Relaxed structures: MoO2Cl2

One point defect at a time was put into MoO2Cl2: Cl vacancy (site 2 of 2); Mo interstitial. The perfect cell has 30 atoms. Its lattice was held, and the atoms relaxed.

MoO2Cl2 (Cc), relaxed in r2SCAN+rVV10:
{"group": "Cc", "cell": {"a": 14.295, "b": 3.928, "c": 7.702, "beta": 105.46}, "sites": [["Cl", "4a", 0.1624, 0.0232, 0.6279], ["Cl", "4a", 0.3376, 0.4771, 0.9672], ["Mo", "4a", 0.5, 0.4317, 0.502], ["O", "4a", 0.5, 0.4888, 0.2793], ["O", "4a", 0.5, 0.003, 0.023]]}

MoO2Cl2 (Cc), relaxed in rVV10:
{"group": "Cc", "cell": {"a": 14.119, "b": 3.971, "c": 7.788, "beta": 105.82}, "sites": [["Cl", "4a", 0.1667, 0.0225, 0.6301], ["Cl", "4a", 0.3333, 0.478, 0.9653], ["Mo", "4a", 0.5, 0.4322, 0.5022], ["O", "4a", 0.5, 0.4894, 0.279], ["O", "4a", 0.5, 0.0038, 0.0229]]}

A neutral Cl vacancy (site 2 of 2) in MoO2Cl2 (Cc), 30-atom cell, spin-polarized, relaxed in r2SCAN+rVV10:
29
Lattice="-1.9288 3.9281 7.4563 -5.2179 1.964 -7.3369 -7.1467 -5.8921 0.1194" pbc="T T T"
Mo -12.123 -3.721 -7.193
O -5.424 1.975 -5.656
Cl -8.544 -1.626 -4.333
O -6.218 0.023 -3.646
Mo -6.127 1.736 -3.553
Cl -3.872 1.958 -3.24
O -6.614 2.058 -1.93
O -7.02 -2.124 -1.799
Cl -1.871 0.182 -0.872
Cl -9.274 1.731 -0.777
Mo -6.756 -1.66 -0.063
O -6.998 0.056 -0.118
O -6.57 -4.023 -0.015
O -7.219 3.885 -0.008
Mo -7.235 2.185 0.177
Cl -11.884 -0.523 0.332
Cl -4.603 -1.747 0.468
Cl -4.975 1.92 0.506
O -7.783 -2.12 1.254
O -7.739 1.998 1.868
Cl -2.909 0.203 2.746
Cl -10.263 -2.1 2.946
O -7.898 -3.923 3.561
Cl -5.968 -1.538 3.64
O -8.387 0.01 3.581
Mo -8.136 -2.231 3.712
Mo -8.34 1.701 3.746
Cl -6.141 1.977 4.431
O -8.42 -2.067 5.393

A neutral Cl vacancy (site 2 of 2) in MoO2Cl2 (Cc), 30-atom cell, spin-polarized, relaxed in rVV10:
29
Lattice="-1.9496 3.9712 7.5403 -5.1081 1.9856 -7.3767 -7.0576 -5.9567 0.1637" pbc="T T T"
Mo -11.878 -3.764 -7.166
O -5.272 1.994 -5.649
Cl -8.5 -1.666 -4.339
O -12.884 -1.98 -3.708
O -6.141 0.02 -3.646
Mo -6.023 1.755 -3.545
Cl -3.748 1.94 -3.172
O -6.549 2.083 -1.907
O -6.93 -2.164 -1.795
Cl -1.854 0.231 -0.851
Cl -9.263 1.775 -0.745
O -6.964 0.059 -0.091
O -6.407 -4.072 0.047
Mo -6.685 -1.675 -0.041
O -7.146 3.938 0.038
Mo -7.178 2.213 0.194
Cl -11.651 -0.578 0.43
Cl -4.502 -1.707 0.477
Cl -4.891 1.929 0.552
O -7.715 -2.173 1.288
O -7.692 2.015 1.926
Cl -2.914 0.242 2.752
Cl -10.198 -2.167 3.06
Cl -5.868 -1.51 3.691
O -8.332 0.001 3.65
Mo -8.042 -2.253 3.815
Mo -8.278 1.718 3.792
Cl -6.057 1.991 4.498
O -8.312 -2.077 5.519

A neutral Mo interstitial in MoO2Cl2 (Cc), 30-atom cell, spin-polarized, relaxed in r2SCAN+rVV10:
31
Lattice="-1.9288 3.9281 7.4563 -5.2179 1.964 -7.3369 -7.1467 -5.8921 0.1194" pbc="T T T"
O -5.659 1.895 -5.664
Cl -8.409 -2.085 -4.565
O -6.28 -0.051 -3.938
Mo -6.084 1.638 -3.78
O -13.026 -1.935 -3.553
Cl -10.791 0.204 -3.349
Cl -3.892 1.849 -3.202
O -6.571 -2.041 -2.17
O -6.583 1.77 -1.933
Cl -9.167 -2.06 -0.933
Cl -2.311 -0.048 -0.777
Cl -9.506 2.074 -0.818
O -7.348 4 -0.64
O -7.092 -4.035 -0.054
Mo -7.058 2.136 -0.13
O -7.053 -0.018 -0.028
Mo -7.156 -1.746 0.086
Cl -4.916 -2.142 0.262
Cl -4.853 2.274 0.464
Cl -11.999 -0.257 0.818
O -7.635 2.065 1.588
O -7.599 -1.998 1.743
Cl -3.123 0.5 3.233
O -8 -0.034 3.474
Cl -10.233 -2.086 3.576
Mo -8.208 1.675 3.591
Mo -7.808 -2.189 3.903
Cl -5.799 2.178 3.882
Mo -3.662 2.05 5.217
O -8.204 -1.852 5.61
Mo -8.928 -1.819 7.51

A neutral Mo interstitial in MoO2Cl2 (Cc), 30-atom cell, spin-polarized, relaxed in rVV10:
31
Lattice="-1.9496 3.9712 7.5403 -5.1081 1.9856 -7.3767 -7.0576 -5.9567 0.1637" pbc="T T T"
O -5.545 1.928 -5.649
Cl -8.369 -2.153 -4.562
O -6.225 -0.061 -3.953
Mo -5.98 1.652 -3.811
O -12.775 -1.944 -3.49
Cl -10.522 0.23 -3.381
Cl -3.785 1.813 -3.147
O -6.496 -2.067 -2.132
O -6.507 1.791 -1.941
Cl -9.125 -2.1 -0.898
Cl -2.314 -0.057 -0.761
Cl -9.474 2.109 -0.823
O -7.262 4.021 -0.597
Mo -6.989 2.116 -0.099
O -6.961 -4.067 0.008
O -7.011 -0.003 -0.009
Mo -7.089 -1.768 0.133
Cl -4.808 -2.076 0.347
Cl -4.763 2.254 0.502
Cl -11.786 -0.362 0.944
O -7.589 2.077 1.626
O -7.532 -2.011 1.816
Cl -3.127 0.563 3.239
O -7.905 -0.03 3.575
Cl -10.12 -2.09 3.693
Mo -8.166 1.7 3.687
Cl -5.75 2.274 3.897
Mo -7.668 -2.197 4.003
Mo -3.665 2.082 5.288
O -8.049 -1.875 5.731
Mo -8.827 -1.833 7.63
